Relaxed point defects in Ba4Ga4SnSe12 (P-421c)

Each is one defect in a periodic cell, named by the atoms that it adds and removes. Nearby atoms may have rearranged, and its site needn't be the most stable one. Unless it was free, the lattice is the bulk crystal's, which may come from another functional.

Ba in place of one Se atom (Ba17Ga16Se47Sn4, charge -2), loosely relaxed in r2SCAN+rVV10:
84
Lattice="0 0 12.9737 13.6634 0 0 0 13.6634 0" pbc="T T T"
Ga 3.271 1.936 0.309
Ba 7.165 2.606 0.309
Se 4.838 0.172 0.39
Ba 6.533 11.011 0.365
Se 8.848 13.402 0.366
Ga 10.274 11.513 0.558
Se 1.083 1.457 1.131
Se 4.145 3.943 1.375
Se 8.18 5.582 1.506
Se 5.392 8.037 1.506
Se 9.347 9.463 1.463
Se 10.935 2.799 1.721
Se 2.649 10.865 1.953
Se 12.063 12.037 2.048
Ga 10.101 4.822 2.764
Ba 0.254 4.151 2.874
Se 11.666 6.588 2.85
Ga 3.555 8.756 2.904
Ba 13.368 9.175 2.919
Se 2.034 6.935 2.955
Sn 6.743 6.745 3.255
Ba 0.835 13.153 3.5
Ba 9.641 0.202 3.611
Se 6.733 1.932 3.559
Ga 4.831 3.35 3.59
Se 7.193 11.662 3.629
Ga 8.838 9.989 3.745
Ba 4.564 13.187 3.7
Se 2.773 2.331 4.512
Se 5.444 5.294 4.916
Se 10.859 10.656 4.9
Se 12.387 1.457 5.001
Se 9.614 4.273 5.031
Se 7.999 8.112 5.001
Se 4.234 9.386 5.062
Ga 2.162 10.84 5.742
Ga 11.663 3.48 6.054
Se 13.494 4.977 6.109
Ba 11.097 7.292 6.142
Se 0.319 9.086 6.139
Ba 2.627 6.793 6.234
Sn 0.089 13.322 6.709
Ba 7.235 2.697 6.825
Se 8.745 13.403 6.816
Se 4.989 0.247 6.854
Ga 3.277 1.886 6.861
Ba 6.479 10.977 6.936
Ga 10.269 11.615 7.041
Se 4.119 4.005 7.754
Se 8.248 5.704 8.027
Se 9.38 9.578 8.007
Se 5.393 8.063 8.106
Se 10.746 2.942 8.193
Se 2.935 10.914 8.214
Se 1.419 1.273 8.259
Se 12.042 12.467 8.459
Ba 0.329 4.265 9.336
Ga 10.162 4.992 9.327
Se 11.77 6.723 9.355
Ga 3.518 8.905 9.392
Ba 13.534 9.648 9.4
Se 1.961 7.114 9.46
Sn 6.826 6.837 9.773
Se 6.658 1.934 10.027
Ga 4.881 3.485 9.999
Ba 9.563 0.356 10.089
Se 7.056 11.791 10.149
Ba 4.14 13.377 10.065
Ga 8.747 10.153 10.232
Se 12.431 1.882 10.866
Se 2.855 2.738 11.053
Se 1.331 12.237 11.21
Se 10.841 10.8 11.293
Se 5.572 5.348 11.381
Se 7.968 8.258 11.53
Se 9.597 4.353 11.578
Se 4.035 9.535 11.674
Ga 11.709 3.466 12.466
Se 13.45 5.058 12.648
Ba 11.026 7.258 12.555
Ga 1.955 10.431 12.611
Sn 13.047 13.541 12.566
Ba 2.683 6.526 12.653
Se 0.271 8.781 12.674

Ba in place of one Se atom (Ba17Ga16Se47Sn4, charge -4), loosely relaxed in r2SCAN+rVV10:
84
Lattice="0 0 12.9737 13.6634 0 0 0 13.6634 0" pbc="T T T"
Ba 6.835 10.73 0.035
Se 8.763 13.418 0.321
Se 5.083 0.185 0.424
Ba 7.265 2.751 0.427
Ga 10.376 11.705 0.414
Ga 3.464 1.934 0.486
Se 4.843 8.42 1.241
Se 4.256 3.993 1.472
Se 9.663 9.626 1.469
Se 8.239 5.667 1.613
Se 1.545 1.04 1.675
Se 12.286 12.446 1.676
Se 10.813 2.774 1.8
Ba 3.668 11.324 1.839
Ba 13.327 9.37 2.745
Ga 2.941 8.528 2.818
Ga 10.057 4.871 2.885
Se 1.91 6.422 2.928
Ba 0.113 3.862 3.021
Se 11.758 6.503 2.987
Sn 6.565 7.13 3.242
Se 6.963 11.7 3.396
Ba 9.531 0.335 3.608
Se 6.792 2.104 3.67
Ga 8.836 10.195 3.678
Ga 4.972 3.675 3.766
Ba 4.387 0.179 3.992
Se 1.57 11.881 4.068
Se 10.897 11.138 4.598
Se 2.873 2.84 4.818
Se 12.464 1.31 4.892
Se 8.221 8.361 5.037
Se 4.052 9.146 5.015
Se 9.686 4.067 5.131
Se 5.729 5.381 5.18
Ga 2.001 10.241 5.757
Se 0.174 8.723 5.996
Ga 11.735 3.187 6.14
Ba 2.646 6.364 6.122
Ba 11.013 7.031 6.176
Se 13.45 4.81 6.262
Sn 0.327 13.376 6.527
Ba 6.617 10.917 6.671
Se 8.671 13.478 6.753
Ga 10.39 11.842 6.869
Se 4.964 0.305 7.032
Ba 7.209 2.782 6.959
Ga 3.338 2.079 7.106
Se 5.173 8.184 7.702
Se 9.674 9.687 7.832
Se 2.461 10.988 8.032
Se 4.245 4.104 8.083
Se 8.2 5.713 8.069
Se 12.099 12.61 8.302
Se 1.457 1.389 8.357
Se 10.872 2.822 8.371
Ga 3.352 8.991 9.121
Ga 10.084 4.925 9.318
Se 1.89 7.111 9.34
Ba 13.24 9.562 9.267
Ba 0.284 4.212 9.486
Se 11.71 6.618 9.466
Sn 6.541 6.955 9.695
Se 7.051 11.666 9.89
Ba 9.469 0.272 10.04
Ga 8.877 10.141 10.026
Ba 4.065 13.239 10.123
Se 6.609 1.848 10.194
Ga 4.896 3.464 10.302
Se 10.837 11.033 11.142
Se 1.04 12.204 11.092
Se 12.377 1.473 11.245
Se 2.836 2.612 11.269
Se 8.185 8.234 11.325
Se 3.813 9.787 11.334
Se 9.601 4.106 11.528
Se 5.627 5.353 11.593
Se 13.602 8.601 12.441
Ga 11.639 3.327 12.584
Ba 2.638 6.642 12.602
Ba 10.901 6.956 12.738
Se 13.456 4.799 12.76
Ga 1.575 10.33 12.772
Sn 13.657 13.647 12.861

Ba in place of one Se atom (Ba17Ga16Se47Sn4, charge +1, atomic moments summing to 0.6 μB), loosely relaxed in r2SCAN+rVV10:
84
Lattice="0 0 12.9737 13.6634 0 0 0 13.6634 0" pbc="T T T"
Se 4.911 0.15 0.345
Ga 3.456 1.977 0.303
Ba 7.139 2.663 0.306
Ba 6.604 10.918 0.28
Ga 10.221 11.628 0.327
Se 8.755 13.439 0.339
Se 1.325 1.458 1.359
Se 4.15 4 1.421
Se 9.644 9.561 1.428
Se 12.252 12.342 1.477
Se 8.221 5.578 1.582
Se 5.37 8.106 1.628
Se 10.981 2.764 1.864
Se 2.562 10.904 1.951
Ba 13.238 9.2 2.812
Ga 10.099 4.778 2.893
Ba 0.269 4.191 2.993
Se 11.657 6.545 2.958
Se 1.974 7.019 2.993
Ga 3.479 8.838 2.963
Sn 6.795 6.799 3.297
Se 7.214 11.64 3.535
Ba 9.559 0.317 3.619
Se 6.726 1.995 3.56
Ga 4.835 3.422 3.641
Ba 0.748 13.03 3.632
Ba 4.616 13.253 3.618
Ga 8.97 10.092 3.665
Se 2.789 2.358 4.554
Se 11.01 11.028 4.654
Se 5.493 5.365 4.968
Se 8.107 8.224 4.969
Se 12.437 1.349 5.104
Se 4.011 9.71 5.119
Se 9.669 4.087 5.15
Se 0.169 8.932 6.115
Ga 1.865 10.639 6.069
Ga 11.746 3.362 6.203
Se 13.532 4.905 6.213
Ba 11.033 7.085 6.207
Ba 2.655 6.752 6.257
Se 4.93 0.151 6.825
Ba 7.151 2.652 6.839
Ba 6.605 10.96 6.826
Sn 0.246 13.333 6.824
Se 8.776 13.437 6.786
Ga 3.318 1.886 6.888
Ga 10.404 11.735 6.911
Se 4.124 4.008 7.779
Se 9.566 9.634 7.834
Se 8.246 5.616 8.04
Se 5.359 8.124 8.101
Se 1.505 1.279 8.363
Se 10.924 2.844 8.401
Se 2.665 10.871 8.398
Se 12.13 12.473 8.432
Ba 0.296 4.198 9.438
Ga 10.135 4.904 9.386
Se 11.726 6.638 9.437
Ga 3.455 8.835 9.438
Ba 13.332 9.488 9.375
Se 1.919 7.048 9.472
Sn 6.805 6.831 9.729
Ba 9.42 0.257 10.038
Se 6.641 1.94 10.033
Ga 4.88 3.503 10.017
Se 7.009 11.675 10.032
Ga 8.778 10.123 10.055
Ba 4.193 13.369 10.055
Se 2.86 2.734 11.101
Se 10.812 10.9 11.123
Se 12.306 1.51 11.166
Se 1.255 12.208 11.218
Se 5.565 5.382 11.386
Se 8.075 8.243 11.41
Se 9.612 4.19 11.629
Se 3.989 9.541 11.691
Ga 11.678 3.37 12.616
Ba 10.994 7.09 12.622
Se 0.197 8.744 12.631
Ga 1.909 10.352 12.643
Sn 13.592 0.043 12.734
Se 13.461 4.902 12.701
Ba 2.663 6.52 12.682

Ba in place of one Se atom (Ba17Ga16Se47Sn4, charge -1, atomic moments summing to 0.7 μB), loosely relaxed in r2SCAN+rVV10:
84
Lattice="0 0 12.9737 13.6634 0 0 0 13.6634 0" pbc="T T T"
Ga 3.395 1.971 0.33
Ba 7.165 2.648 0.308
Ba 6.538 10.95 0.322
Se 8.766 13.412 0.323
Se 4.894 0.166 0.362
Ga 10.209 11.559 0.42
Se 1.264 1.452 1.308
Se 4.183 3.99 1.407
Se 9.459 9.502 1.439
Se 5.383 8.029 1.518
Se 8.191 5.594 1.564
Se 12.113 12.198 1.747
Se 10.912 2.792 1.795
Se 2.605 10.869 1.947
Ga 10.093 4.826 2.838
Ba 13.304 9.21 2.841
Ba 0.237 4.161 2.949
Se 11.67 6.58 2.878
Se 1.977 6.969 2.935
Ga 3.531 8.762 2.902
Sn 6.748 6.789 3.289
Ba 9.585 0.241 3.585
Se 6.722 1.957 3.565
Ga 4.831 3.387 3.632
Se 7.17 11.656 3.569
Ba 0.76 13.058 3.608
Ga 8.876 10.05 3.7
Ba 4.544 13.218 3.663
Se 2.77 2.36 4.549
Se 10.915 10.866 4.755
Se 12.373 1.434 5.025
Se 5.451 5.337 4.954
Se 8.069 8.169 4.988
Se 9.633 4.254 5.114
Se 4.225 9.382 5.058
Ga 2.162 10.824 5.753
Ga 11.687 3.438 6.125
Ba 11.134 7.261 6.138
Se 0.273 9.099 6.072
Se 13.511 4.945 6.168
Ba 2.596 6.806 6.227
Se 4.956 0.227 6.841
Ba 7.18 2.696 6.826
Sn 0.133 13.352 6.774
Se 8.723 13.424 6.774
Ga 3.275 1.899 6.889
Ba 6.494 10.96 6.874
Ga 10.318 11.695 6.965
Se 4.1 4.02 7.781
Se 9.455 9.617 7.893
Se 8.258 5.672 8.019
Se 5.382 8.062 8.096
Se 2.882 10.888 8.238
Se 1.441 1.29 8.33
Se 10.868 2.909 8.314
Se 12.04 12.508 8.455
Ga 10.158 4.973 9.346
Ba 13.477 9.614 9.329
Ba 0.285 4.218 9.403
Se 11.758 6.707 9.373
Ga 3.495 8.875 9.392
Se 1.929 7.09 9.451
Sn 6.819 6.819 9.747
Ba 9.441 0.284 10.038
Se 6.641 1.949 10.026
Ga 4.865 3.499 10.014
Ba 4.163 13.379 10.044
Ga 8.758 10.129 10.128
Se 7.008 11.706 10.082
Se 12.293 1.672 11.04
Se 2.85 2.741 11.104
Se 10.821 10.844 11.196
Se 1.325 12.184 11.179
Se 5.568 5.363 11.391
Se 8.025 8.245 11.459
Se 9.58 4.326 11.598
Se 4.022 9.489 11.68
Ga 11.639 3.422 12.544
Ba 2.648 6.499 12.648
Ba 11.024 7.2 12.562
Se 0.231 8.767 12.627
Ga 1.955 10.372 12.613
Se 13.431 4.954 12.674
Sn 13.39 13.622 12.694

Ba in place of one Sn atom (Ba17Ga16Se48Sn3, charge -2), loosely relaxed in r2SCAN+rVV10:
84
Lattice="0 0 12.9737 13.6634 0 0 0 13.6634 0" pbc="T T T"
Se 4.939 0.275 0.275
Se 8.716 13.39 0.276
Ba 7.268 2.633 0.363
Ba 6.386 11.033 0.366
Ga 3.414 2.079 0.487
Ga 10.24 11.585 0.488
Se 4.417 4.122 1.38
Se 9.235 9.541 1.378
Se 8.271 5.657 1.507
Se 5.393 8.009 1.508
Se 10.88 2.835 1.779
Se 2.777 10.829 1.778
Se 1.727 1.476 1.988
Se 11.928 12.183 1.99
Ga 10.169 4.931 2.8
Ga 3.492 8.733 2.799
Ba 0.222 4.174 2.942
Se 11.715 6.707 2.901
Se 1.945 6.958 2.898
Ba 13.435 9.489 2.944
Sn 6.831 6.832 3.231
Ba 9.52 0.174 3.531
Ba 4.139 13.494 3.531
Se 6.679 1.931 3.601
Ga 4.945 3.532 3.646
Ga 8.715 10.135 3.644
Se 6.98 11.735 3.605
Se 12.382 1.442 4.81
Se 2.855 2.951 4.765
Se 10.803 10.714 4.769
Se 1.283 12.224 4.813
Se 9.608 4.268 5.027
Se 5.676 5.407 4.971
Se 7.983 8.26 4.969
Se 4.05 9.395 5.026
Ga 11.611 3.401 6.064
Ba 2.672 6.421 6.131
Ba 10.988 7.244 6.131
Ga 2.05 10.264 6.068
Se 13.393 4.924 6.197
Se 0.268 8.74 6.196
Sn 13.661 0.001 6.487
Se 4.922 0.27 6.775
Ba 7.242 2.673 6.837
Ba 6.418 10.99 6.843
Se 8.738 13.396 6.775
Ga 3.399 2.054 6.903
Ga 10.262 11.613 6.906
Se 4.271 4.053 7.943
Se 9.393 9.61 7.942
Se 8.255 5.68 7.997
Se 5.407 7.981 8
Se 1.441 1.284 8.16
Se 10.71 2.861 8.202
Se 2.957 10.807 8.202
Se 12.221 12.381 8.161
Ga 10.129 4.948 9.325
Ga 3.53 8.716 9.323
Ba 0.169 4.144 9.441
Se 11.729 6.682 9.368
Se 1.929 6.983 9.367
Ba 13.488 9.52 9.438
Sn 6.831 6.829 9.74
Ba 9.487 0.226 10.027
Ba 4.173 13.437 10.028
Se 6.703 1.946 10.07
Se 6.954 11.719 10.073
Ga 4.93 3.496 10.172
Ga 8.73 10.172 10.168
Se 12.184 1.732 10.983
Se 1.48 11.93 10.979
Se 2.835 2.777 11.187
Se 10.824 10.886 11.189
Se 5.655 5.394 11.467
Se 8.005 8.273 11.461
Se 9.538 4.421 11.59
Se 4.124 9.238 11.588
Ga 11.583 3.42 12.483
Ga 2.08 10.243 12.479
Ba 2.631 6.391 12.603
Ba 11.028 7.269 12.607
Se 13.388 4.945 12.696
Se 0.273 8.721 12.697
Ba 13.661 13.657 12.968

Ba in place of one Sn atom (Ba17Ga16Se48Sn3, charge -1, atomic moments summing to 0.7 μB), loosely relaxed in r2SCAN+rVV10:
84
Lattice="0 0 12.9737 13.6634 0 0 0 13.6634 0" pbc="T T T"
Se 4.886 0.272 0.244
Se 8.671 13.428 0.299
Ba 7.215 2.663 0.369
Ba 6.423 11.042 0.364
Ga 3.338 2.069 0.465
Ga 10.254 11.682 0.517
Se 4.328 4.112 1.383
Se 9.325 9.595 1.396
Se 8.239 5.676 1.537
Se 5.368 8.052 1.573
Se 2.756 10.87 1.67
Se 10.864 2.854 1.849
Se 1.578 1.416 1.866
Se 11.944 12.389 1.986
Ga 10.143 4.948 2.832
Ga 3.441 8.794 2.816
Ba 0.217 4.149 2.942
Se 11.718 6.701 2.931
Se 1.872 7.048 2.892
Ba 13.332 9.565 2.926
Sn 6.812 6.849 3.27
Ba 4.1 13.514 3.494
Ba 9.47 0.218 3.558
Se 6.646 1.948 3.581
Ga 4.911 3.54 3.64
Ga 8.703 10.158 3.643
Se 6.956 11.741 3.597
Se 2.829 2.894 4.727
Se 12.354 1.466 4.805
Se 10.782 10.771 4.758
Se 1.251 12.268 4.821
Se 5.631 5.414 4.981
Se 7.991 8.281 4.987
Se 9.593 4.276 5.07
Se 3.985 9.512 5.056
Ga 11.604 3.405 6.092
Ba 2.626 6.438 6.113
Ba 10.967 7.209 6.147
Ga 1.955 10.33 6.084
Se 13.398 4.92 6.217
Se 0.227 8.77 6.197
Sn 13.632 0.055 6.49
Se 4.93 0.262 6.733
Ba 7.221 2.678 6.821
Ba 6.51 10.993 6.822
Se 8.75 13.426 6.814
Ga 3.395 2.044 6.881
Ga 10.285 11.657 6.914
Se 4.248 4.062 7.911
Se 8.273 5.646 8.024
Se 5.434 7.96 7.979
Se 9.496 9.63 7.983
Se 1.463 1.264 8.164
Se 3.062 10.772 8.229
Se 12.243 12.401 8.172
Se 10.783 2.829 8.26
Ga 3.566 8.612 9.34
Ga 10.12 4.886 9.375
Se 11.711 6.625 9.411
Se 1.873 7.001 9.364
Ba 13.268 9.405 9.384
Ba 0.144 4.078 9.476
Sn 6.865 6.832 9.75
Ba 4.325 13.559 9.973
Ba 9.521 0.279 10.087
Se 6.747 2.036 10.053
Ga 4.928 3.542 10.149
Se 6.99 11.719 10.068
Ga 8.777 10.186 10.195
Se 1.694 11.686 10.605
Se 12.302 1.596 11.16
Se 2.839 2.788 11.153
Se 10.852 10.95 11.228
Se 5.629 5.431 11.466
Se 8.037 8.278 11.475
Se 9.581 4.317 11.636
Se 4.223 9.118 11.583
Ga 2.189 10.114 12.379
Ga 11.638 3.341 12.564
Ba 2.588 6.374 12.624
Se 13.392 4.942 12.715
Ba 11.009 7.203 12.651
Se 0.223 8.836 12.657
Ba 0.241 13.228 12.809

Ba in place of one Sn atom (Ba17Ga16Se48Sn3, charge -3, atomic moments summing to 0.7 μB), loosely relaxed in r2SCAN+rVV10:
84
Lattice="0 0 12.9737 13.6634 0 0 0 13.6634 0" pbc="T T T"
Se 4.943 0.291 0.271
Se 8.713 13.377 0.273
Ba 7.294 2.632 0.367
Ba 6.363 11.034 0.37
Ga 3.445 2.115 0.5
Ga 10.211 11.552 0.501
Se 4.457 4.142 1.402
Se 9.199 9.525 1.402
Se 8.262 5.675 1.492
Se 5.399 7.988 1.495
Se 10.819 2.862 1.748
Se 2.841 10.805 1.745
Se 1.733 1.504 1.972
Se 11.921 12.16 1.978
Ga 10.153 4.961 2.797
Ga 3.505 8.703 2.794
Se 11.718 6.724 2.887
Se 1.94 6.941 2.884
Ba 0.183 4.155 2.965
Ba 13.476 9.51 2.966
Sn 6.83 6.83 3.233
Ba 9.531 0.165 3.536
Ba 4.126 13.502 3.534
Se 6.694 1.929 3.603
Se 6.963 11.736 3.608
Ga 4.956 3.526 3.664
Ga 8.702 10.139 3.664
Se 12.325 1.534 4.71
Se 1.337 12.129 4.708
Se 2.868 2.951 4.788
Se 10.79 10.71 4.79
Se 9.579 4.354 5.032
Se 5.687 5.406 4.979
Se 7.97 8.259 4.977
Se 4.081 9.307 5.029
Ga 11.585 3.408 6.015
Ga 2.076 10.255 6.014
Ba 2.661 6.391 6.124
Ba 10.996 7.273 6.126
Se 13.372 4.944 6.203
Se 0.289 8.722 6.204
Sn 13.661 13.662 6.485
Se 4.939 0.29 6.765
Ba 7.271 2.66 6.842
Ba 6.387 11 6.847
Se 8.719 13.373 6.769
Ga 3.405 2.078 6.955
Ga 10.252 11.584 6.956
Se 4.356 4.083 7.937
Se 9.303 9.579 7.941
Se 8.255 5.687 7.989
Se 5.404 7.969 7.99
Se 10.711 2.871 8.182
Se 2.956 10.795 8.179
Se 1.531 1.339 8.261
Se 12.127 12.324 8.261
Ga 10.135 4.958 9.307
Ga 3.526 8.706 9.305
Ba 0.161 4.13 9.435
Se 11.731 6.699 9.365
Se 1.928 6.967 9.364
Ba 13.496 9.533 9.434
Sn 6.832 6.832 9.737
Ba 9.51 0.187 10.005
Ba 4.152 13.481 10.002
Se 6.721 1.943 10.083
Se 6.94 11.724 10.087
Ga 4.96 3.51 10.174
Ga 8.701 10.158 10.176
Se 12.161 1.739 10.999
Se 1.506 11.921 10.993
Se 2.86 2.843 11.222
Se 10.801 10.825 11.225
Se 5.676 5.401 11.477
Se 7.985 8.265 11.477
Se 9.521 4.459 11.568
Se 4.143 9.202 11.566
Ga 11.55 3.449 12.472
Ga 2.115 10.213 12.469
Ba 2.631 6.369 12.6
Ba 11.028 7.296 12.602
Se 13.372 4.951 12.698
Se 0.288 8.718 12.699
Ba 13.662 13.655 12.97

Ga in place of one Se atom (Ba16Ga17Se47Sn4, charge +1), relaxed in r2SCAN+rVV10:
84
Lattice="0 0 12.9737 13.6634 0 0 0 13.6634 0" pbc="T T T"
Se 4.898 0.168 0.329
Ga 3.427 1.98 0.336
Ba 7.129 2.671 0.316
Ba 6.599 10.983 0.289
Se 8.784 13.487 0.347
Ga 10.255 11.677 0.361
Se 4.132 4.031 1.393
Se 9.598 9.604 1.408
Se 1.327 1.39 1.493
Se 8.22 5.581 1.611
Se 12.26 12.458 1.638
Se 5.333 8.193 1.689
Se 11.016 2.788 1.854
Se 2.496 10.95 1.868
Ba 13.226 9.38 2.819
Ba 0.312 4.242 2.936
Ga 10.141 4.799 2.892
Se 11.671 6.59 2.975
Se 1.941 7.105 3.017
Ga 3.389 8.958 2.954
Sn 6.78 6.84 3.294
Ga 0.637 13.242 3.394
Se 6.658 1.941 3.542
Se 7.116 11.731 3.533
Ba 9.561 0.349 3.634
Ga 4.847 3.447 3.62
Ga 8.856 10.16 3.637
Ba 4.318 13.282 3.593
Se 2.796 2.517 4.556
Se 10.908 11.017 4.619
Se 12.659 1.142 4.987
Se 5.517 5.38 4.955
Se 8.086 8.262 4.957
Se 9.776 3.906 5.107
Se 3.802 10.027 5.106
Se 0.127 8.947 6.119
Ga 11.878 3.201 6.151
Se 13.549 4.868 6.175
Ba 2.668 6.736 6.235
Ba 10.989 7.029 6.205
Ga 1.752 10.623 6.285
Sn 0.39 13.137 6.581
Se 4.908 0.156 6.79
Ga 3.317 1.909 6.843
Ba 7.116 2.631 6.797
Ba 6.604 11.012 6.801
Se 8.801 13.46 6.806
Ga 10.404 11.725 6.882
Se 4.091 4.012 7.804
Se 9.574 9.641 7.859
Se 8.277 5.561 8.014
Se 5.372 8.136 8.063
Se 1.48 1.166 8.202
Se 12.232 12.444 8.267
Se 11.019 2.782 8.366
Se 2.643 10.848 8.513
Ba 0.347 4.129 9.403
Ga 10.18 4.837 9.356
Se 11.756 6.582 9.426
Ba 13.272 9.473 9.405
Se 1.905 7.038 9.453
Ga 3.483 8.775 9.454
Sn 6.842 6.832 9.683
Ba 9.464 0.289 10.04
Se 6.638 1.954 10.023
Ga 4.872 3.509 10.031
Se 7.021 11.716 10.026
Ba 4.176 13.402 10.039
Ga 8.795 10.17 10.074
Se 2.843 2.707 11.109
Se 10.839 10.985 11.127
Se 12.37 1.481 11.194
Se 1.217 12.212 11.217
Se 5.569 5.417 11.358
Se 8.082 8.255 11.384
Se 9.629 4.133 11.595
Se 3.997 9.524 11.685
Ga 11.705 3.352 12.597
Ba 10.978 7.065 12.639
Se 0.159 8.736 12.63
Ga 1.89 10.332 12.595
Se 13.48 4.898 12.668
Ba 2.654 6.553 12.685
Sn 13.606 0.014 12.81

Ga in place of one Se atom (Ba16Ga17Se47Sn4, charge +3), relaxed in r2SCAN+rVV10:
84
Lattice="0 0 12.9737 13.6634 0 0 0 13.6634 0" pbc="T T T"
Se 4.927 0.214 0.251
Ga 3.353 1.97 0.336
Ba 7.111 2.676 0.308
Ba 6.598 10.988 0.297
Se 8.731 13.511 0.3
Ga 10.322 11.798 0.376
Se 4.099 4.038 1.405
Se 9.648 9.684 1.391
Se 8.322 5.648 1.554
Se 1.474 1.219 1.662
Se 5.24 8.097 1.651
Se 12.182 12.622 1.703
Se 11.02 2.841 1.889
Se 2.57 10.898 1.907
Ba 13.2 9.716 2.688
Ba 0.373 4.086 2.851
Ga 10.183 4.863 2.9
Ga 3.424 8.951 3.028
Se 11.758 6.692 3.068
Sn 6.808 6.846 3.215
Se 1.87 7.087 3.187
Ba 4.169 13.4 3.364
Se 7.056 11.748 3.507
Ba 9.487 0.324 3.554
Se 6.621 1.898 3.563
Ga 4.885 3.472 3.609
Ga 8.826 10.211 3.586
Se 2.822 2.618 4.588
Se 10.877 10.981 4.671
Se 12.461 1.498 4.776
Se 5.702 5.341 4.932
Se 8.021 8.317 4.881
Se 1.167 12.154 4.866
Ga 13.547 7.33 4.956
Se 9.626 4.114 5.103
Se 4.087 9.598 5.259
Ga 11.707 3.382 6.079
Se 13.554 4.977 6.126
Ba 3 6.506 6.338
Ba 10.616 7.026 6.337
Ga 2.931 11.449 6.3
Sn 13.617 0.039 6.496
Se 4.564 13.404 6.664
Ga 3.242 1.827 6.794
Ba 7.156 2.603 6.794
Ba 6.787 10.945 6.758
Se 8.79 13.514 6.789
Ga 10.353 11.76 6.878
Se 4.21 3.815 7.788
Se 9.655 9.677 7.94
Se 8.2 5.505 8.125
Se 5.439 8.142 8.112
Se 1.402 1.238 8.196
Se 12.226 12.467 8.207
Se 11.055 2.855 8.323
Se 2.444 10.832 8.528
Ga 10.168 4.849 9.397
Se 11.714 6.63 9.435
Se 1.892 7.087 9.359
Ga 3.502 8.821 9.403
Ba 0.308 4.202 9.452
Ba 13.222 9.488 9.45
Sn 6.829 6.839 9.801
Se 6.619 1.84 9.982
Se 7.041 11.721 9.999
Ba 9.501 0.326 10.062
Ga 4.894 3.416 10.074
Ga 8.8 10.186 10.14
Ba 4.151 13.279 10.109
Se 2.813 2.68 11.081
Se 10.85 11.03 11.14
Se 12.452 1.483 11.253
Se 1.196 12.202 11.309
Se 5.551 5.351 11.395
Se 8.093 8.267 11.462
Se 9.651 4.11 11.611
Se 4.02 9.503 11.649
Ga 11.726 3.344 12.614
Ba 2.655 6.526 12.633
Se 0.202 8.725 12.635
Ga 1.954 10.31 12.619
Se 13.473 4.928 12.688
Ba 10.995 7.096 12.655
Sn 0.007 0.051 12.945

Ga in place of one Se atom (Ba16Ga17Se47Sn4, charge +5), loosely relaxed in r2SCAN+rVV10:
84
Lattice="0 0 12.9737 13.6634 0 0 0 13.6634 0" pbc="T T T"
Se 5.034 0.197 0.271
Ga 3.41 1.883 0.334
Ba 7.124 2.702 0.287
Ba 6.623 10.969 0.305
Se 8.718 13.526 0.304
Ga 10.296 11.817 0.397
Se 4.016 3.993 1.431
Se 9.656 9.688 1.404
Se 8.3 5.718 1.536
Se 1.572 0.94 1.61
Se 5.15 8.045 1.674
Se 12.156 12.681 1.704
Se 11.023 2.861 1.908
Se 2.562 10.982 1.885
Ba 0.545 3.688 2.661
Ba 13.227 9.846 2.692
Ga 10.067 4.803 2.883
Ga 3.521 9.159 3.035
Se 11.495 6.908 3.059
Se 1.863 7.074 3.244
Sn 6.771 6.847 3.253
Ba 4.284 13.406 3.408
Ba 9.475 0.298 3.549
Se 6.665 1.957 3.537
Se 7.072 11.723 3.522
Ga 4.88 3.47 3.624
Ga 8.839 10.186 3.603
Ga 13.473 6.517 4.185
Se 2.851 2.585 4.646
Se 10.893 10.912 4.725
Se 12.469 1.538 4.782
Se 7.975 8.323 4.906
Se 1.184 12.208 4.891
Se 5.68 5.334 4.957
Se 9.56 4.204 5.123
Se 4.07 9.625 5.292
Ga 11.587 3.359 6.048
Se 13.482 5.106 6.026
Ga 2.944 11.517 6.336
Ba 3.015 6.544 6.387
Ba 10.578 7.113 6.391
Sn 13.615 0.072 6.529
Se 4.597 13.424 6.715
Ba 7.103 2.593 6.805
Ba 6.805 10.967 6.796
Se 8.812 13.544 6.78
Ga 3.261 1.827 6.861
Ga 10.366 11.79 6.903
Se 4.182 3.844 7.828
Se 9.664 9.714 7.976
Se 8.207 5.503 8.125
Se 5.452 8.149 8.126
Se 1.403 1.246 8.235
Se 12.231 12.495 8.234
Se 11.139 2.895 8.326
Se 2.454 10.829 8.535
Ga 10.184 4.873 9.385
Se 11.776 6.62 9.391
Se 1.875 7.116 9.372
Ga 3.519 8.825 9.416
Ba 0.366 4.198 9.53
Ba 13.236 9.541 9.508
Sn 6.83 6.826 9.81
Se 6.627 1.844 9.986
Se 7.047 11.739 10.022
Ba 9.502 0.33 10.066
Ga 4.901 3.41 10.093
Ba 4.174 13.261 10.141
Ga 8.788 10.198 10.165
Se 2.832 2.645 11.115
Se 10.843 11.014 11.183
Se 1.167 12.167 11.244
Se 12.443 1.536 11.265
Se 5.555 5.345 11.415
Se 8.066 8.274 11.472
Se 9.647 4.169 11.606
Se 4.042 9.508 11.66
Ba 10.994 7.187 12.546
Ga 11.692 3.397 12.619
Ba 2.668 6.523 12.594
Ga 1.973 10.315 12.59
Se 13.447 4.979 12.744
Se 0.23 8.727 12.703
Sn 13.631 -0.001 12.876
